Relaxed crystal structures

BaSrTc2O6 (Fm-3m), relaxed in r2SCAN:
{"group": "Fm-3m", "cell": {"a": 7.997}, "sites": [["Ba", "4a", 0, 0, 0], ["Sr", "4b", 0.5, 0.5, 0.5], ["Tc", "8c", 0.25, 0.25, 0.25], ["O", "24d", 0, 0.25, 0.25]]}
